Relaxed structures: Co3Sc on amorphous HfO2

The learned potential PET-MAD made the oxide and the electrode by melting and quenching. DFT then relaxed the atoms toward forces of 0.1 eV/Å.

A periodic stack of oxide and electrode (Co62Hf42O84Sc21), relaxed in r2SCAN:
209
Lattice="10.5 0 0 0 10.5 0 0 0 25.0403" pbc="T T T"
O 8.732 3.04 0.228
Hf 3.69 5.731 0.176
Hf 5.267 0.161 0.347
O 1.181 2.183 0.823
O 6.964 9.063 0.901
O 2.337 7.057 1.036
O 10.129 7.792 1
Hf 6.706 6.971 1.121
O 0.397 4.544 1.62
O 4.418 9.362 1.586
O 1.634 10.039 1.579
O 8.765 0.637 1.785
O 3.24 4.463 1.767
O 5.153 5.891 1.761
Hf 10.188 9.557 1.971
O 5.909 0.919 2.256
Hf 2.821 8.568 2.309
O 8.272 6.25 2.415
Hf 10.282 6.277 2.357
Hf 1.815 3.267 2.461
Hf 6.98 9.648 2.872
O 6.351 7.77 3.094
O 0.902 7.949 3.179
O 2.911 1.683 3.272
O 8.763 8.686 3.386
Hf 4.197 5.078 3.48
Hf 8.958 1.842 3.627
O 0.353 2.526 3.593
O 5.179 3.302 3.737
O 10.312 0.055 3.799
Hf 4.782 1.31 3.839
O 3.625 7.135 3.847
O 2.447 4.328 4.212
O 2.59 9.739 4.175
O 10.035 5.88 4.253
O 7.729 0.435 4.379
O 5.359 9.816 4.378
O 7.967 3.38 4.546
Hf 8.247 6.811 4.545
Hf 1.443 0.98 4.596
O 6.274 5.829 4.76
Hf 5.285 7.689 4.886
Hf 1.414 8.341 5.096
O 9.702 1.65 5.626
Hf 6.147 3.725 5.615
O 7.239 8.396 5.576
Hf 9.204 9.925 5.55
O 9.959 8.027 5.698
O 5.457 1.607 5.809
O 4.351 4.741 6.006
O 2.317 1.98 6.085
O 0.915 10.099 6.11
Hf 9.073 3.587 6.294
O 1.981 6.963 6.344
Hf 2.484 3.951 6.449
Hf 6.152 10.099 6.4
O 8.683 5.749 6.458
O 4.656 8.413 6.633
O 0.469 4.246 6.824
Sc 0.094 6.377 7.002
O 8.015 10.479 7.029
Sc 2.032 0.605 7.764
Co 7.174 3.512 7.974
Sc 3.096 7.579 8.036
Sc 5.166 1.95 8.095
Sc 4.875 5.019 8.115
Co 4.714 9.631 8.39
Sc 8.017 5.825 8.572
Sc 8.42 0.941 8.768
Sc 0.41 3.7 8.945
Co 3.052 3.171 9.032
Co 10.021 8.229 9.101
Co 2.507 5.384 9.176
Co 0.203 0.049 9.656
Co 7.24 8.153 9.658
Co 2.222 9.289 9.665
Co 0.61 6.403 9.835
Co 3.908 0.68 9.862
Co 6.353 10.273 9.939
Co 8.22 3.336 10.019
Co 5.385 6.803 10.037
Co 1.748 1.615 10.255
Co 5.965 4.273 10.293
Co 6.316 2.005 10.515
Co 4.363 8.83 10.664
Co 8.901 9.473 10.721
Co 10.056 2.286 10.868
Co 3.895 5.117 10.902
Co 2.655 7.148 11.037
Co 9.654 4.804 11.1
Co 9.155 7.226 11.152
Co 1.472 4.218 11.293
Co 7.268 5.902 11.275
Co 0.658 8.586 11.31
Sc 3.867 2.668 11.577
Co 2.565 10.45 11.781
Co 5.183 0.344 11.901
Co 0.173 0.254 11.996
Sc 8.036 0.825 12.158
Sc 6.68 8.505 12.203
Co 7.614 3.726 12.251
Co 0.661 6.356 12.316
Co 4.651 6.87 12.448
Co 1.436 2.194 12.599
Co 5.479 4.642 12.736
Co 9.657 3.028 13.053
Co 4.026 9.192 13.061
Co 6.057 2.172 13.17
Co 9.11 5.719 13.175
Co 2.148 7.943 13.259
Sc 2.814 5.184 13.482
Co 6.935 6.343 13.59
Co 3.846 1.033 13.773
Sc 9.91 8.644 13.845
Co 1.818 10.424 14.033
Co 10.285 1.045 14.135
Co 0.391 4.505 14.187
Co 6.098 10.361 14.204
Co 4.378 3.207 14.283
Co 8.006 1.95 14.473
Co 2.163 2.576 14.703
Co 7.321 8.578 14.886
Sc 7.547 4.195 14.992
Sc 4.579 7.623 14.999
Co 5.19 5.188 15.091
Co 1.073 6.583 15.066
Co 9.131 6.527 15.374
Co 4.032 10.046 15.497
Co 2.159 8.7 15.56
Co 6.918 6.649 15.863
Sc 5.657 1.717 16.03
Sc 8.47 0.055 16.052
Sc 10.188 2.589 16.12
Co 1.512 4.238 16.203
Co 0.475 10.415 16.183
Co 3.72 3.836 16.329
Co 5.85 9.332 16.607
Co 0.275 8.151 16.723
Sc 2.533 1.123 16.886
Co 0.035 5.879 17.148
Co 5.441 5.828 17.346
Sc 2.967 6.131 17.495
Sc 8.149 8.063 17.611
O 5.926 1.954 18.08
O 8.366 10.399 18.245
Hf 4.403 3.222 18.505
O 6.23 8.915 18.533
Hf 10.278 0.121 18.884
Hf 1.266 3.502 18.858
O 0.232 5.199 18.954
O 7.552 6.66 19.003
O 4.714 6.754 19.015
Hf 6.545 0.338 19.084
O 2.894 1.907 19.085
O 2.965 4.658 19.181
O 10.286 2.119 19.327
O 1.62 10.032 19.665
O 5.522 4.298 19.94
Hf 9.276 6.106 19.891
O 9.891 8.401 19.931
Hf 6.311 7.729 20.164
O 7.357 1.623 20.499
O 8.702 4.178 20.491
O 5 0.491 20.556
Hf 4.046 5.667 20.613
Hf 1.348 8.268 20.711
Hf 3.052 0.519 20.762
O 2.236 6.487 20.842
O 7.102 9.527 20.945
O 9.786 0.361 21.111
O 1.072 3.482 21.086
Hf 6.923 3.505 21.059
O 3.131 9.096 21.446
Hf 9.852 2.406 21.463
O 7.965 7.112 21.47
O 10.387 6.314 21.606
O 5.023 7.159 21.673
Hf 9.018 9.015 21.895
O 3.448 4.348 22.018
Hf 6.553 0.655 22.287
Hf 1.42 5.114 22.35
O 5.515 2.499 22.442
O 0.589 8.807 22.409
O 2.623 1.318 22.555
O 7.078 4.77 22.608
O 8.038 2.325 22.74
O 9.935 4.123 22.89
Hf 8.788 5.987 23.09
Hf 4.01 8.255 23.162
O 8.116 10.262 23.232
Hf 3.758 2.889 23.406
O 5.239 9.921 23.426
O 2.599 6.695 23.485
O 0.059 1.761 23.618
O 9.198 7.857 23.617
O 2.15 4.05 24.128
Hf 6.954 3.621 24.248
O 0.225 5.858 24.224
O 2.459 9.233 24.204
Hf 0.753 7.858 24.325
Hf 1.674 0.603 24.587
O 4.971 4.064 24.599
O 5.037 7.17 24.614
Hf 8.82 1.021 24.654
O 6.691 1.454 24.656
Hf 0.142 3.682 24.786
O 3.682 1.347 24.946
O 7.639 5.59 24.866
O 10.337 10.088 24.931

A periodic stack of oxide and electrode (Co62Hf42O84Sc21), relaxed in r2SCAN:
209
Lattice="10.5 0 0 0 10.5 0 0 0 24.3543" pbc="T T T"
Hf 7.885 1.123 0.122
O 9.434 9.09 0.201
O 6.71 9.773 0.181
Hf 2.575 0.745 0.298
Hf 5.266 3.771 0.424
O 9.975 1.889 0.53
O 4.188 1.966 0.508
Hf 2.572 8.181 0.681
O 3.941 9.789 0.682
O 6.786 2.536 0.841
O 1.194 6.759 1.115
O 10.187 4.659 1.349
O 1.454 9.695 1.72
O 6.058 5.017 1.836
O 4.137 7.503 1.84
O 6.962 7.699 1.77
Hf 5.508 9.155 1.817
O 8.211 0.366 1.968
O 2.242 1.576 2.135
O 3.868 4.014 2.056
Hf 9.889 9.587 2.223
Hf 10.357 2.749 2.359
O 9.463 7.596 2.437
O 5.562 0.497 2.647
Hf 4.28 2.087 2.692
Hf 0.252 5.976 2.854
Hf 4.27 5.752 2.978
O 10.483 0.904 3.189
O 8.545 2.774 3.238
Hf 7.157 4.303 3.38
O 0.991 4.002 3.47
O 2.302 6.399 3.496
O 8.72 5.597 3.624
O 5.97 2.71 3.747
Hf 7.712 7.581 3.687
Hf 1.847 0.192 3.753
Hf 7.377 1.016 3.794
O 6.019 8.8 3.843
O 8.487 9.521 3.933
O 6.028 6.161 4.026
O 0.589 8.933 4.034
O 3.174 9.223 4.288
O 3.404 1.498 4.372
O 3.868 4.748 4.746
O 0.366 6.171 4.964
Hf 2.128 7.609 5.128
Hf 1.756 4.545 5.341
O 7.203 4.567 5.441
O 6.071 0.649 5.506
O 8.706 0.968 5.53
Hf 4.927 9.36 5.483
O 0.94 0.428 5.618
O 8.672 7.547 5.58
Hf 9.737 9.435 5.629
O 4.26 7.405 5.708
O 10.238 3.808 5.79
Hf 8.979 5.465 5.865
Hf 5.443 5.546 6.018
Hf 4.076 2.013 6.32
O 2.176 2.79 6.256
Hf 10.316 1.899 6.5
O 0.841 8.405 6.537
O 3.59 0.053 6.551
O 2.317 6.082 6.561
O 5.017 3.743 6.85
Sc 7.383 0.616 7.215
Co 7.632 7.621 7.493
Sc 1.786 10.075 7.469
Co 5.224 7.847 7.646
Co 10.121 4.169 7.822
Sc 0.122 7.113 8.055
Co 2.019 3.001 8.229
Co 8.024 5.183 8.341
Co 4.615 10.47 8.276
Sc 3.192 6.119 8.415
Co 9.833 10.373 8.467
Co 8.271 2.77 8.587
Sc 5.639 3.644 8.774
Co 6.123 6.277 9.031
Co 3.342 8.748 9.156
Co 1.088 4.837 9.347
Co 3.659 1.913 9.412
Co 6.152 1.251 9.554
Sc 6.638 9.091 9.615
Sc 0.012 2.168 9.687
Co 1.202 8.563 9.785
Co 2.12 0.322 9.894
Co 8.294 6.763 10.006
Co 9.397 8.702 9.987
Co 8.365 0.431 10.157
Co 9.382 4.626 10.164
Co 3.014 3.955 10.276
Co 4.606 7.587 10.434
Co 4.354 0.012 10.739
Co 0.069 6.62 10.706
Co 7.764 2.589 10.773
Co 7.105 4.749 10.868
Co 4.77 5.351 10.87
Co 2.456 6.526 10.858
Co 0.191 10.336 11.103
Co 0.992 4.558 11.589
Co 6.566 7.005 11.568
Co 2.76 8.951 11.574
Sc 4.931 2.667 11.76
Co 6.625 0.634 12.029
Sc 1.773 2.019 12.128
Co 5.48 9.019 12.084
Co 9.178 1.187 12.246
Co 0.605 8.326 12.203
Co 9.705 3.426 12.272
Sc 8.366 9.063 12.448
Co 3.167 4.52 12.589
Sc 9.019 5.958 12.714
Co 5.922 5.302 12.951
Co 1.423 6.269 13.03
Sc 4.028 7.095 13.094
Sc 7.438 3.146 13.307
Co 0.371 10.444 13.493
Sc 3.56 10.384 13.503
Co 1.012 3.962 13.965
Co 6.56 7.421 14.039
Co 6.215 9.742 14.028
Co 8.053 0.685 14.288
Co 5.532 1.671 14.325
Co 9.923 2.184 14.31
Co 3.226 2.788 14.295
Co 2.002 8.083 14.363
Co 10.238 8.415 14.393
Co 5.127 3.974 14.582
Co 9.338 4.441 14.863
Co 2.852 5.208 14.871
Co 1.521 1.456 14.994
Co 8.574 7.029 15.027
Co 0.401 6.132 15.093
Co 7.116 5.226 15.165
Co 4.869 6.191 15.217
Co 7.942 9.154 15.565
Co 3.739 0.802 15.699
Co 1.932 9.746 15.86
Co 6.189 0.35 15.986
Sc 7.625 2.738 16.2
Sc 4.863 8.782 16.17
Sc 9.95 0.233 16.392
Co 10.476 8.11 16.596
Sc 1.144 4.018 16.693
Sc 2.439 6.965 16.758
Sc 4.603 2.946 16.892
Hf 8.918 5.896 17.187
Sc 5.738 5.937 17.43
O 8.856 1.711 17.458
Hf 2.421 0.806 17.965
O 6.422 2.569 17.973
O 5.592 9.739 17.993
O 1.898 5.497 18.146
O 1.385 2.597 18.151
O 4.193 7.296 18.247
Hf 7.097 0.679 18.369
O 9.894 4.321 18.384
O 0.427 0.339 18.536
O 4.661 4.54 18.511
O 7.383 6.592 18.481
O 10.089 7.076 18.511
O 3.94 1.94 18.584
Hf 10.095 2.188 18.978
Hf 0.584 8.895 19.206
O 2.746 9.636 19.177
Hf 4.586 8.919 19.527
Hf 3.369 5.752 19.58
O 8.637 0.813 19.741
Hf 0.323 5.583 19.734
Hf 5.127 2.905 19.94
O 1.629 7.26 20.149
O 6.162 1.13 20.165
Hf 7.886 7.436 20.243
O 9.448 8.707 20.419
O 6.446 8.882 20.439
O 1.898 4.612 20.606
O 7.028 3.518 20.781
O 9.968 2.71 20.932
O 9.183 5.826 20.917
O 4.062 7.244 20.856
O 4.378 4.7 21.065
O 1.03 9.728 21.148
Hf 7.84 1.732 21.305
O 3.895 2.241 21.346
O 6.637 6.288 21.342
O 4.183 9.593 21.632
Hf 2.452 8.449 21.826
Hf 7.815 4.83 22.141
Hf 2.798 3.604 22.15
O 8.013 8.591 22.409
Hf 10.005 9.221 22.4
Hf 6.031 9.499 22.428
Hf 4.855 6.168 22.54
O 9.312 0.663 22.643
O 6.696 0.882 22.719
O 0.52 7.445 22.74
Hf 10.403 2.429 22.941
O 8.4 3.044 23.017
O 0.764 4.3 22.987
O 1.859 1.945 23.15
O 3.182 7.23 23.336
O 6.234 4.859 23.384
O 5.84 7.711 23.484
O 1.877 9.557 23.547
O 3.742 4.619 23.575
O 8.687 6.091 23.728
Hf 0.158 5.87 23.978
Hf 7.808 7.835 24.335

A periodic stack of oxide and electrode (Co62Hf42O84Sc21), relaxed in r2SCAN:
209
Lattice="10.5 0 0 0 10.5 0 0 0 24.0296" pbc="T T T"
Hf 3.166 10.309 0.038
O 1.355 0.702 0.099
Hf 1.135 4.689 0.287
O 6.373 0.831 0.421
O 9.748 5.614 0.664
Hf 6.787 9.395 0.781
O 7.188 5.259 1.079
O 1.952 6.352 1.246
O 8.346 2.396 1.289
O 7.829 7.7 1.349
Hf 10.372 1.314 1.35
O 0.132 3.386 1.482
O 2.942 3.917 1.453
O 4.644 6.296 1.451
O 5.234 2.887 1.647
O 3.04 8.767 1.661
O 3.807 0.654 1.796
Hf 8.833 4.36 2.014
Hf 1.208 8.126 2.221
O 10.467 9.742 2.166
O 5.586 8.681 2.325
Hf 6.659 1.633 2.372
O 7.665 10.338 2.417
Hf 6.416 6.745 2.491
O 1.515 1.578 2.583
Hf 3.436 2.407 2.759
Hf 3.309 5.576 2.9
Hf 4.138 9.699 3.215
O 10.01 5.106 3.532
O 7.488 5.363 3.544
O 9.685 1.208 3.578
O 2.129 6.953 3.643
O 7.616 2.908 3.659
Hf 8.959 9.514 3.738
O 5.398 0.807 3.768
O 10.235 7.795 3.842
O 2.141 9.456 3.943
O 4.925 6.236 4.028
O 4.701 3.528 4.114
O 2.293 4.114 4.067
O 7.659 7.922 4.055
Hf 1.088 0.769 4.375
O 2.95 1.527 4.628
Hf 8.762 6.427 4.869
Hf 6.44 4.236 4.987
Hf 0.543 4.403 5.095
O 4.815 9.146 5.068
O 7.893 0.158 5.152
Hf 8.688 2.038 5.247
Hf 1.333 8.066 5.343
O 10.489 9.825 5.336
O 0.271 2.358 5.604
O 8.784 4.227 5.583
Hf 5.998 0.21 5.839
Hf 3.547 3.064 5.818
O 6.759 2.379 5.942
O 6.775 6.109 5.916
O 0.305 6.29 5.896
Hf 4.955 7.324 5.92
O 2.984 7.003 6.035
O 5.03 4.198 6.608
O 4.468 1.432 6.736
O 1.986 4.015 6.655
Co 0.496 9.722 7.362
Co 8.973 4.395 7.487
Sc 2.405 5.826 7.688
Sc 0.58 2.719 7.782
Sc 10.126 7.078 7.809
Sc 5.92 2.621 7.877
Sc 7.191 6.471 7.926
Co 6.173 9.22 7.958
Sc 3.831 -0.001 8.163
Co 4.817 5.373 8.26
Co 4.691 7.676 8.521
Co 8.493 9.017 8.492
Co 7.385 0.561 8.608
Co 2.059 8.425 8.577
Co 9.623 0.679 8.96
Co 8.354 2.835 9.001
Co 1.415 0.391 9.201
Co 10.157 5.011 9.25
Co 2.573 2.359 9.493
Co 0.003 9.019 9.701
Co 6.223 3.974 9.913
Co 3.923 4.202 9.978
Co 3.157 6.631 9.987
Co 6.788 8.089 10.004
Co 1.596 4.387 10.129
Co 8.097 5.14 10.059
Co 5.762 10.435 10.083
Co 0.884 6.783 10.248
Co 8.935 7.369 10.249
Co 4.737 2.034 10.276
Co 5.372 6.259 10.473
Co 4.349 8.709 10.533
Co 3.185 0.242 10.727
Co 7.032 1.949 10.802
Sc 10.163 2.677 10.784
Co 2.091 8.696 11.005
Sc 8.28 10.036 11.185
Co 0.475 0.155 11.354
Co 2.794 5.38 11.812
Co 7.866 3.732 11.944
Co 7.165 6.279 11.905
Co 10.466 8.421 12.046
Sc 2.737 2.43 12.132
Co 6.156 8.555 12.139
Sc 9.788 5.714 12.166
Sc 5.267 4.276 12.313
Sc 5.153 0.492 12.561
Co 1.067 4.114 12.639
Co 8.713 1.529 12.79
Co 1.553 6.941 12.909
Sc 4.115 7.279 12.924
Co 0.445 1.646 13.032
Co 8.415 8.029 12.968
Sc 2.016 9.702 13.545
Co 6.752 2.377 13.597
Co 9.601 10.057 13.831
Co 7.222 4.801 13.9
Co 6.481 7.037 14.043
Co 2.955 4.869 14.099
Co 6.968 9.678 14.093
Co 4.484 2.968 14.256
Co 1.64 2.941 14.529
Co 0.716 5.559 14.535
Co 8.901 6.193 14.507
Co 0.015 7.952 14.461
Co 4.725 9.287 14.491
Sc 9.438 3.456 14.62
Co 3.077 1.124 14.928
Co 8.018 0.982 14.993
Co 4.916 5.428 15.043
Co 0.396 0.959 15.133
Co 5.59 1.094 15.235
Co 8.166 8.295 15.382
Sc 2.588 7.241 16.004
Sc 6.498 3.416 16.095
Co 7.266 5.782 16.094
Sc 5.629 7.786 16.35
Co 1.814 9.96 16.281
Sc 3.289 3.218 16.462
Co 4.098 10.254 16.466
Sc 9.864 6.494 16.745
Co 6.5 10.034 16.886
Sc 9.223 10.14 16.909
O 1.323 6.69 17.621
O 4.918 3.399 17.671
O 3.985 7.422 17.691
O 6.64 6.517 17.79
O 1.847 2.897 17.947
O 7.507 2.777 17.975
O 9.916 4.797 17.952
O 9.474 8.257 18.016
O 0.487 10.471 17.99
Hf 5.761 1.6 18.269
Hf 4.734 5.54 18.285
Hf 1.373 4.792 18.436
O 7.913 0.176 18.491
Hf 7.924 4.786 18.499
Hf 0.949 8.516 18.455
Hf 1.805 1.207 18.934
Hf 7.559 8.118 18.85
Hf 4.305 9.203 18.904
O 3.915 0.985 19.123
O 6.093 4.842 19.606
O 3.157 5.199 19.556
O 8.518 6.39 19.731
O 5.509 7.682 19.69
O 2.353 9.416 19.669
Hf 8.485 1.684 19.793
O 0.032 1.546 20.118
O 6.16 1.885 20.243
O 8.325 3.622 20.285
O 0.767 4.538 20.324
O 0.689 7.49 20.283
O 2.436 2.274 20.733
O 7.596 8.826 20.688
O 4.981 9.93 20.868
Hf 4.329 1.406 21.178
Hf 9.984 5.941 21.165
Hf 6.696 4.391 21.436
Hf 2.573 4.468 21.457
O 8.169 0.818 21.565
O 4.536 3.584 21.644
Hf 1.815 8.619 21.59
Hf 5.646 8.174 21.663
O 3.597 7.529 21.845
O 0.227 9.945 21.761
O 2.692 0.027 22.005
Hf 0.988 1.442 22.148
Hf 8.858 9.38 22.171
O 8.564 5.011 22.313
O 6.264 6.18 22.329
O 1.142 5.733 22.494
O 9.522 7.468 22.499
O 1.775 3.243 22.96
O 6.537 3.211 23.12
O 7.184 8.412 23.072
O 4.103 1.585 23.283
O 9.902 2.055 23.266
O 3.501 5.196 23.277
Hf 7.913 1.718 23.386
O 1.924 8.498 23.617
Hf 8.035 6.472 23.652
O 4.793 8.878 23.696
Hf 4.553 3.455 23.833
Hf 3.49 7.154 23.95
O 8.673 10.309 23.977

A periodic stack of oxide and electrode (Co62Hf42O84Sc21), relaxed in r2SCAN:
209
Lattice="10.5 0 0 0 10.5 0 0 0 24.6475" pbc="T T T"
O 9.62 0.394 0.081
O 4.91 0.707 0.147
Hf 2.914 7.386 0.241
O 1.233 1.735 0.436
Hf 3.24 2.066 0.368
Hf 7.17 7.423 0.484
O 3.944 5.746 0.789
O 7.289 0.105 0.858
O 8.664 2.893 0.964
O 8.855 6.276 0.996
O 1.162 6.531 1.15
O 2.87 9.323 1.114
O 5.204 7.918 1.338
Hf 6.703 2.031 1.371
O 4.871 3.076 1.387
O 6.473 5.468 1.397
Hf 4.94 9.913 1.696
O 2.344 3.768 1.836
O 0.538 9.809 1.843
Hf 8.371 4.625 2.013
Hf 9 9.935 2.001
O 3.381 1.118 2.167
O 7.561 8.414 2.291
Hf 4.932 6.116 2.612
O 5.87 0.786 2.882
Hf 1.466 5.359 2.878
O 7.141 3.243 2.961
Hf 2.091 10.271 3.048
O 10.055 4.449 3.132
O 8.783 0.896 3.177
O 3.052 6.719 3.186
Hf 3.472 2.931 3.297
O 4.066 9.636 3.533
O 4.856 4.479 3.738
O 7.807 5.787 3.671
O 9.368 8.996 3.957
O 1.944 1.454 4.111
O 5.504 7.318 4.178
Hf 7.519 7.806 4.199
O 2.19 4.09 4.396
O 0.455 6.468 4.363
O 1.789 8.982 4.599
Hf 6.354 3.526 4.829
Hf 5.388 0.322 4.91
Hf 3.624 7.966 4.883
O 4.56 2.271 5.013
Hf 9.383 5.254 4.962
O 6.946 9.542 5.042
Hf 8.673 0.336 5.143
O 7.047 1.638 5.199
Hf 0.149 8.174 5.45
Hf 1.258 2.658 5.605
O 9.978 1.733 5.715
O 8.726 7.068 5.72
O 7.821 4.339 5.934
O 4.237 9.555 6.034
O 0.052 4.266 6.3
O 3.135 6.827 6.308
O 9.517 9.491 6.465
Co 6.84 1.801 7.135
Sc 4.321 2.789 7.172
O 0.422 7.22 7.246
Sc 9.605 2.312 7.698
Sc 8.549 7.97 7.711
Sc 3.63 10.235 7.843
Co 2.084 2.205 7.879
Sc 7.192 4.612 7.897
Sc 4.182 6.246 7.85
Hf 0.642 5.244 8.04
Co 7.847 0.185 8.402
Co 5.635 1.007 8.932
Sc 1.211 8.227 8.896
Co 0.889 0.521 8.954
Co 2.898 4.312 9.015
Co 6.208 9.092 9.001
Co 7.358 2.45 9.41
Co 6.525 6.821 9.404
Co 9.024 6.112 9.591
Co 9.404 9.433 9.606
Co 0.966 2.962 9.659
Co 3.363 1.708 9.792
Co 5.187 3.337 9.844
Co 9.19 3.891 9.771
Co 3.965 8.036 9.773
Co 9.587 1.369 10.14
Co 2.543 6.329 10.214
Co 2.45 10.019 10.2
Co 4.835 5.582 10.392
Co 4.678 10.17 10.521
Co 7.09 4.794 10.584
Co 0.633 5.111 10.585
Co 8.117 7.904 10.73
Sc 7.46 0.011 11.038
Co 0.05 7.41 10.966
Co 1.291 1.323 11.32
Co 5.648 8.159 11.319
Co 0.187 9.773 11.399
Co 5.44 1.694 11.468
Sc 2.895 3.72 11.499
Co 7.972 2.825 11.634
Co 10.318 3.174 11.701
Co 3.328 0.795 12.23
Sc 2.808 8.66 12.237
Co 6.4 6.301 12.338
Co 1.632 6.248 12.437
Co 4.004 6.239 12.407
Sc 8.964 5.834 12.485
Co 9.623 1.25 12.587
Sc 5.802 3.86 12.804
Co 5.367 10.054 12.786
Co 7.375 8.429 12.981
Co 0.334 8.122 13.183
Co 7.278 1.255 13.322
Co 0.517 4.46 13.267
Co 9.132 9.749 13.43
Co 1.038 10.421 13.563
Co 5.081 7.936 13.726
Sc 1.857 2.283 13.899
Co 8.755 3.304 13.917
Co 4.845 1.514 13.968
Co 2.831 4.707 13.994
Co 2.859 7.183 14.395
Co 3.569 9.976 14.553
Co 4.901 5.721 14.658
Co 0.632 6.345 14.685
Co 6.964 6.779 14.656
Co 9.032 7.778 14.668
Sc 6.724 9.856 15.044
Co 6.919 4.444 15.083
Co 9.027 5.464 15.085
Co 4.564 3.477 15.175
Sc 9.48 1.112 15.254
Co 6.71 2.168 15.333
Co 0.438 4.083 15.471
Sc 1.17 8.691 15.668
Co 1.721 0.583 15.804
Co 2.645 2.826 16.227
Sc 4.509 7.869 16.305
Sc 2.447 5.396 16.36
Sc 4.495 1.029 16.71
Sc 8.729 3.636 16.894
Co 0.549 2.524 17.063
O 9.232 1.571 17.44
Sc 5.637 4.172 17.493
O 0.255 8.615 17.467
Hf 0.094 0.016 18.024
Co 2.236 1.278 18
Hf 7.37 1.048 18.304
O 5.63 2.145 18.252
O 1.767 5.782 18.292
O 3.991 8.048 18.301
O 7.514 4.006 18.399
Hf 10.486 6.911 18.524
O 3.741 0.471 18.771
O 3.638 4.098 18.941
O 5.721 5.778 18.908
O 8.466 7.362 18.967
O 6.278 9.885 18.997
Hf 1.347 3.758 19.139
Hf 3.764 6.131 19.095
O 8.863 10.234 19.188
O 9.819 5.229 19.555
Hf 7.683 5.533 19.695
Hf 4.308 2.316 19.789
Hf 4.226 9.342 19.805
O 0.797 0.454 19.903
O 0.778 7.817 20.007
Hf 7.573 8.809 20.142
O 7.722 1.748 20.28
O 10.439 2.891 20.493
O 2.559 2.747 20.843
O 3.748 7.17 20.822
Hf 9.553 1.021 20.881
O 1.67 5.283 20.872
O 5.449 3.302 21.034
O 7.004 6.999 21.006
O 4.243 0.773 21.249
O 2.613 9.368 21.164
O 5.614 9.052 21.279
O 8.083 4.426 21.417
Hf 2.095 0.797 21.477
O 8.595 9.706 21.647
Hf 10.112 4.626 21.703
Hf 1.721 7.47 21.688
Hf 7.013 2.715 22.027
O 10.281 6.633 22.186
Hf 2.739 4.365 22.34
Hf 5.449 7.173 22.291
O 0.436 0.465 22.538
O 4.538 5.387 22.573
O 6.539 0.787 22.714
O 8.905 1.952 22.69
O 1.045 3.394 22.891
Hf 4.824 10.227 22.926
O 2.108 6.081 23.343
O 3.975 8.25 23.356
O 2.833 0.51 23.472
Hf 8.064 10.16 23.539
O 3.852 3.272 23.618
O 6.564 6.178 23.671
O 1.204 8.339 23.697
O 6.451 8.823 23.675
O 9.741 4.669 23.814
O 6.627 3.141 24.038
Hf 10.099 2.584 24.206
Hf 10.289 6.655 24.238
Hf 5.319 4.625 24.364
O 8.917 8.374 24.386
Hf 1.079 10.223 24.458
